Relaxed point defects in As2S15 (C2/c)

Each is one defect in a periodic cell, named by the atoms that it adds and removes. Nearby atoms may have rearranged, and its site needn't be the most stable one. Unless it was free, the lattice is the bulk crystal's, which may come from another functional.

As in place of one S atom (As13S89, charge -1), loosely relaxed in r2SCAN+rVV10:
102
Lattice="0 13.1527 0 -8.0354 0 12.7238 7.3717 6.5764 13.2788" pbc="T T T"
S 0.51 0.91 1.261
S 0.456 5.223 1.299
S 0.421 9.743 1.276
As -0.299 6.536 3.019
As -0.269 11.083 3.039
As -0.299 2.052 3.062
S 0.545 5.51 4.88
S 0.52 9.949 4.886
S 0.555 14.123 4.876
S 2.17 6.655 5.346
S 2.211 10.967 5.406
S 2.209 15.199 5.466
S -1.913 7.018 6.838
S -1.916 2.507 6.856
S -1.881 11.385 6.938
S -3.544 3.447 7.648
S -0.237 3.434 7.62
S -3.555 7.92 7.647
S -0.243 7.934 7.63
S -3.502 12.337 7.724
S -0.194 12.272 7.721
S 3.536 5.362 8.514
S 3.484 9.729 8.623
S 3.479 14.058 8.656
S 0.489 6.721 9.106
S 0.487 11.091 9.246
S 0.455 15.45 9.173
As -4.191 6.613 9.417
As -4.19 2.241 9.484
As -4.182 11.056 9.489
S -5.98 3.626 9.572
S -5.975 7.999 9.586
S -5.965 12.446 9.627
S 2.985 4.465 10.278
S 2.979 8.868 10.42
S 2.955 13.29 10.487
S 0.015 7.506 10.947
S 0.001 3.203 10.96
S -0.007 11.919 11.061
S -3.309 3.374 11.268
S -3.296 7.639 11.261
S -3.309 12.104 11.329
S -1.636 6.529 11.686
S -1.678 10.967 11.792
S -1.656 15.439 11.767
S 3.589 5.592 11.874
S 3.634 10.035 11.965
S 3.653 14.496 11.983
S 5.263 17.842 12.665
S 5.3 9.116 12.764
S 5.31 13.572 12.793
S -5.946 10.61 13.22
S -5.844 1.842 13.251
S -5.932 6.148 13.257
S -4.304 9.669 14.041
S -4.274 5.24 14.087
S -4.195 14.081 14.074
S 0.897 8.774 14.198
S 0.921 4.363 14.289
S 0.985 13.233 14.32
S 2.55 7.638 14.658
S 2.629 12.091 14.725
S 2.624 16.474 14.721
S -0.754 7.837 14.977
S -0.669 12.248 15.045
S -0.68 16.514 15.104
S -3.618 6.435 15.609
S -3.645 10.825 15.595
S -3.604 15.196 15.69
As 5.295 6.995 16.277
S 5.307 11.695 16.376
S 5.304 16.275 16.36
As 3.524 8.626 16.468
As 3.512 17.661 16.501
As 3.552 13.116 16.556
S -1.198 8.657 16.813
S -1.142 4.201 16.922
S -1.145 13.015 16.891
S -4.187 5.66 17.422
S -4.188 9.972 17.386
S -4.153 14.276 17.447
S 2.838 7.427 18.283
S -0.495 7.452 18.316
S 2.903 11.808 18.322
S -0.4 11.801 18.358
S -0.341 16.211 18.423
S 2.964 16.384 18.351
S 1.185 8.334 19.111
S 1.274 12.722 19.14
S 1.296 17.219 19.171
S -2.798 4.438 20.537
S -2.883 8.779 20.608
S -2.893 13.062 20.699
S -1.186 5.561 21.085
S -1.238 9.874 21.112
S -1.252 14.193 21.143
As -0.386 8.799 22.943
As -0.368 17.615 22.913
As -0.374 13.165 22.987
S -1.102 10.061 24.71
S -1.067 14.47 24.739
S -1.143 18.84 24.679

As in place of one S atom (As13S89, charge +1), loosely relaxed in r2SCAN+rVV10:
102
Lattice="0 13.1527 0 -8.0354 0 12.7238 7.3717 6.5764 13.2788" pbc="T T T"
S 0.262 1.055 1.152
S 0.433 5.251 1.309
S 0.468 9.62 1.289
As -0.262 2.255 3.017
As -0.241 6.505 3.108
As -0.234 10.89 3.053
S -2.024 5.113 3.218
S -1.943 0.783 3.326
S 1.049 14.217 4.565
S 2.58 2.389 4.892
S 0.676 5.399 4.904
S 0.61 9.81 4.887
S 2.28 6.568 5.383
S 2.248 10.917 5.395
S -1.907 2.516 6.892
S -1.918 6.952 6.881
S -1.949 11.33 6.887
S -0.207 3.411 7.646
S -0.27 12.263 7.638
S -3.519 3.476 7.691
S -3.549 7.89 7.67
S -0.235 7.852 7.667
S -3.573 12.259 7.697
S 3.434 5.349 8.635
S 3.434 9.732 8.609
S 3.456 14.147 8.61
S 0.437 6.67 9.195
S 0.433 11.097 9.167
S 0.446 15.418 9.21
As -4.24 2.185 9.449
As -4.229 6.611 9.445
As -4.243 11.009 9.501
S -5.998 3.617 9.555
S -6.012 8.006 9.563
S -6.03 12.401 9.586
S 2.924 4.49 10.429
S 2.917 8.897 10.412
S 2.91 13.299 10.401
S -0.064 3.146 10.994
S -0.06 7.508 11.003
S -0.056 11.937 10.977
S -3.384 3.23 11.311
S -3.365 7.673 11.276
S -3.364 12.107 11.307
S -1.724 6.546 11.734
S -1.711 10.984 11.742
S -1.702 15.305 11.745
S 3.564 10.095 11.937
S 3.607 14.44 11.949
S 3.582 5.66 11.973
S 5.251 9.219 12.728
S 5.265 13.496 12.733
S 5.255 17.901 12.766
S -6.034 1.876 13.181
S -5.99 6.21 13.234
S -5.944 10.589 13.246
S -4.283 5.334 13.998
S -4.256 9.7 14.036
S 1.102 13.148 14.218
S 1.027 4.312 14.255
S 1.15 8.727 14.275
S -4.63 14.027 14.344
S 2.712 12.014 14.748
S 2.685 16.389 14.743
S 2.792 7.616 14.775
S -0.53 7.786 14.995
S -0.6 12.273 14.967
S -0.633 16.539 15.06
S -3.581 6.5 15.531
S -3.593 10.862 15.582
As -3.928 2.505 15.682
S 5.347 16.082 16.429
As 3.588 8.709 16.625
As 3.56 13.09 16.588
As 3.573 17.488 16.551
S -1.066 8.648 16.782
S -0.998 13.167 16.776
S -1.091 4.275 16.856
S -4.056 5.678 17.362
S -4.101 9.999 17.377
S -3.68 14.429 17.556
S -0.424 7.477 18.332
S -0.45 11.937 18.317
S 2.885 7.425 18.381
S 2.863 11.808 18.357
S 2.901 16.24 18.351
S -0.403 16.283 18.407
S 1.248 8.373 19.142
S 1.247 12.766 19.147
S 1.287 17.19 19.158
S -2.926 4.409 20.622
S -2.93 8.777 20.609
S -2.922 13.15 20.636
S -1.284 5.519 21.115
S -1.279 9.893 21.061
S -1.275 14.262 21.106
As -0.443 8.834 22.906
As -0.407 13.169 22.917
As -0.433 17.57 22.93
S -1.156 10.152 24.644
S -1.112 14.419 24.705
S -1.138 18.826 24.713

As in place of one S atom (As13S89, atomic moments summing to 0.5 μB), loosely relaxed in r2SCAN+rVV10:
102
Lattice="0 13.1527 0 -8.0354 0 12.7238 7.3717 6.5764 13.2788" pbc="T T T"
S 0.505 0.854 1.258
S 0.517 5.21 1.299
S 0.463 9.665 1.29
As -0.056 2.127 3.098
As -0.2 6.488 3.07
As -0.215 10.956 3.055
S -1.975 5.081 3.19
S -1.998 9.559 3.163
S 0.685 5.436 4.895
S 0.673 9.898 4.885
S 0.508 14.08 4.982
S 2.31 11.034 5.339
S 2.296 6.6 5.358
S 2.069 15.091 5.812
S -1.921 6.943 6.842
S -1.923 2.579 6.89
S -1.891 11.342 6.907
S -3.558 7.867 7.63
S -0.246 7.856 7.628
S -3.576 3.496 7.656
S -0.271 3.494 7.712
S -0.215 12.235 7.714
S -3.527 12.286 7.675
S 3.425 5.289 8.605
S 3.45 9.725 8.583
S 3.433 14.047 8.757
S 0.44 6.687 9.16
S 0.441 11.05 9.245
S 0.418 15.451 9.226
As -4.247 2.228 9.434
As -4.227 6.603 9.42
As -4.24 11.015 9.443
S -6.002 8.006 9.525
S 2.924 4.466 10.42
S 2.96 8.832 10.368
S 2.946 13.264 10.586
S -0.072 3.123 11.04
S -0.051 7.528 10.967
S -0.083 11.875 11.051
S -3.359 7.682 11.238
S -3.383 3.316 11.259
S -3.394 12.074 11.287
S -1.711 6.572 11.711
S -1.768 10.931 11.756
S -1.755 15.346 11.766
S 3.601 5.653 11.942
S 3.596 9.989 11.928
S 3.681 14.46 12.072
S 5.281 9.108 12.725
S 5.28 17.911 12.742
S 5.357 13.533 12.836
S -5.929 1.765 13.102
S -5.916 6.19 13.226
S -5.934 10.586 13.22
S -4.202 5.327 14.002
S -4.264 9.68 14.016
S 1.089 8.743 14.226
S 1.154 13.151 14.206
S -4.254 14.29 14.152
S 1.024 4.388 14.293
S 2.732 7.635 14.72
S 2.761 11.998 14.712
S 2.695 16.459 14.745
S -0.552 12.243 14.908
S -0.577 7.803 14.977
S -0.632 16.545 15.012
S -3.566 10.89 15.509
S -3.557 6.503 15.552
As -4.689 2.584 15.818
S 5.413 7.384 16.371
As 3.627 8.756 16.513
As 3.617 13.067 16.544
As 3.599 17.541 16.553
S -1.089 13.137 16.676
S -1.157 4.173 16.832
S -1.056 8.646 16.787
S -4.051 10.088 17.337
S -4.054 5.665 17.365
S -4.221 14.456 17.603
S -0.482 11.972 18.245
S -0.353 7.455 18.297
S 2.964 7.484 18.308
S 2.84 11.807 18.295
S 2.928 16.274 18.338
S -0.385 16.191 18.351
S 1.228 12.811 19.043
S 1.308 8.39 19.087
S 1.266 17.166 19.112
S -2.916 8.792 20.544
S -2.938 4.338 20.598
S -2.95 13.075 20.74
S -1.266 9.891 21.033
S -1.301 5.463 21.07
S -1.302 14.213 21.137
S 1.346 10.204 22.815
S 1.34 18.975 22.791
As -0.439 8.808 22.871
As -0.428 17.561 22.902
As -0.395 13.172 22.951
S -1.139 10.065 24.655
S -1.052 14.45 24.738
S -1.12 18.838 24.674
